Relaxed structures: Fm-3m RbF(100) on I-4 ZnIn2Se4(100)

4 cells of RbF(100) on 1 of ZnIn2Se4(100), with [001] along [010]; the film is strained by +3.3% and +2.1% in the plane and −0.8% along its normal. The learned potential PET-MAD placed the film on the substrate, for up to three pairs of terminations. DFT then relaxed up to 6 Å on each side of the interface, with the rest of the substrate held and the rest of the film rigid, and the same atoms of each slab alone.

The interface (28 F, 16 In, 28 Rb, 32 Se and 8 Zn atoms), relaxed in r2SCAN+rVV10:
112
Lattice="5.7044 0 0 0 11.5475 0 0 0 56" pbc="T T F"
Se 4.326 10.201 6.541
Se 1.536 7.035 6.59
In 0.022 8.534 7.905
Zn 2.514 6.176 8.499
In 3.219 11.057 8.589
Se 1.354 4.264 9.465
Se 4.468 1.53 9.586
Se 4.177 7.357 9.737
Se 1.326 9.952 9.836
Zn 0.011 0.024 11.122
In 2.836 2.9 11.106
In 5.69 5.774 11.109
Se 4.202 10.03 12.336
Se 1.624 7.292 12.457
Se 1.229 1.518 12.61
Se 4.354 4.256 12.731
In 2.852 0 13.96
Zn 2.852 5.774 13.96
In 0 8.661 13.96
Se 1.35 4.256 15.188
Se 4.476 1.518 15.31
Se 4.081 7.292 15.462
Se 1.502 10.03 15.583
Zn 0 0 16.812
In 2.852 2.887 16.812
In 0 5.774 16.812
Se 4.202 10.03 18.04
Se 1.624 7.292 18.162
Se 1.229 1.518 18.314
Se 4.354 4.256 18.435
In 2.852 0 19.664
Zn 2.852 5.774 19.664
In 0 8.661 19.664
Se 1.35 4.256 20.893
Se 4.476 1.518 21.014
Se 4.081 7.292 21.166
Se 1.502 10.03 21.288
Zn 0 0 22.516
In 2.852 2.887 22.516
In 0 5.774 22.516
Se 4.202 10.03 23.745
Se 1.624 7.292 23.866
Se 1.229 1.504 24.016
Se 4.35 4.275 24.142
Zn 2.833 5.804 25.37
In 0.007 8.664 25.369
In 2.865 11.54 25.373
Se 4.353 1.605 26.735
Se 1.54 4.166 26.657
Se 4.101 7.296 26.906
Se 1.487 10.032 27.014
Zn 0.314 0.41 27.945
In 5.347 5.26 27.898
In 2.815 2.742 28.623
Se 1.282 1.221 29.886
Se 4.244 4.396 29.95
Rb 2.948 0.064 32.806
Rb 0.097 2.956 32.812
F 2.951 3.001 32.783
F 0.046 5.88 32.83
Rb 2.884 5.895 32.839
Rb 0.063 8.749 32.801
F 0.076 0.05 32.863
F 2.915 8.745 32.855
Rb 0.078 0.077 35.578
F 2.929 0.086 35.563
F 0.08 2.964 35.567
Rb 2.933 2.963 35.553
Rb 0.059 5.85 35.57
F 2.912 5.848 35.573
F 0.068 8.732 35.555
Rb 2.921 8.745 35.579
F 0.075 0.071 38.34
Rb 2.928 0.071 38.34
Rb 0.075 2.958 38.34
F 2.928 2.958 38.34
F 0.075 5.844 38.34
Rb 2.928 5.844 38.34
Rb 0.075 8.731 38.34
F 2.928 8.731 38.34
Rb 0.075 0.071 41.11
F 2.928 0.071 41.11
F 0.075 2.958 41.11
Rb 2.928 2.958 41.11
Rb 0.075 5.844 41.11
F 2.928 5.844 41.11
F 0.075 8.731 41.11
Rb 2.928 8.731 41.11
F 0.075 0.071 43.881
Rb 2.928 0.071 43.881
Rb 0.075 2.958 43.881
F 2.928 2.958 43.881
F 0.075 5.844 43.881
Rb 2.928 5.844 43.881
Rb 0.075 8.731 43.881
F 2.928 8.731 43.881
Rb 0.086 0.08 46.651
F 2.924 0.072 46.68
F 0.071 2.959 46.68
Rb 2.938 2.967 46.651
F 2.924 5.845 46.68
Rb 0.086 5.853 46.651
F 0.071 8.732 46.68
Rb 2.938 8.74 46.651
F 0.074 0.069 49.378
Rb 2.927 0.071 49.425
Rb 0.075 2.958 49.425
F 2.926 2.955 49.378
F 0.074 5.842 49.378
Rb 2.927 5.845 49.425
Rb 0.075 8.732 49.425
F 2.926 8.729 49.378

The strained slab of Fm-3m RbF(100) alone (28 F and 28 Rb atoms), relaxed in r2SCAN+rVV10:
56
Lattice="5.7044 0 0 0 11.5475 0 0 0 30.24" pbc="T T F"
Rb 2.934 0.05 6.803
Rb 0.082 2.937 6.803
Rb 2.934 5.824 6.803
Rb 0.082 8.711 6.803
F 0.081 0.05 6.852
F 2.933 2.937 6.852
F 0.081 5.824 6.852
F 2.933 8.71 6.852
Rb 0.083 0.05 9.584
F 2.933 0.051 9.554
F 0.081 2.938 9.554
Rb 2.935 2.937 9.584
Rb 0.083 5.824 9.584
F 2.933 5.824 9.554
F 0.081 8.711 9.554
Rb 2.935 8.711 9.584
F 0.084 0.049 12.351
Rb 2.936 0.049 12.351
Rb 0.084 2.936 12.351
F 2.936 2.936 12.351
F 0.084 5.823 12.351
Rb 2.936 5.823 12.351
Rb 0.084 8.71 12.351
F 2.936 8.71 12.351
Rb 0.084 0.049 15.122
F 2.936 0.049 15.122
F 0.084 2.936 15.122
Rb 2.936 2.936 15.122
Rb 0.084 5.823 15.122
F 2.936 5.823 15.122
F 0.084 8.71 15.122
Rb 2.936 8.71 15.122
F 0.084 0.049 17.892
Rb 2.936 0.049 17.892
Rb 0.084 2.936 17.892
F 2.936 2.936 17.892
F 0.084 5.823 17.892
Rb 2.936 5.823 17.892
Rb 0.084 8.71 17.892
F 2.936 8.71 17.892
Rb 0.094 0.058 20.662
F 2.932 0.05 20.691
F 0.08 2.937 20.691
Rb 2.946 2.945 20.662
Rb 0.094 5.832 20.662
F 2.932 5.824 20.691
F 0.08 8.711 20.691
Rb 2.946 8.719 20.662
F 0.082 0.047 23.39
Rb 2.935 0.05 23.437
Rb 0.083 2.937 23.437
F 2.934 2.934 23.39
F 0.082 5.821 23.39
Rb 2.935 5.824 23.437
Rb 0.083 8.711 23.437
F 2.934 8.708 23.39
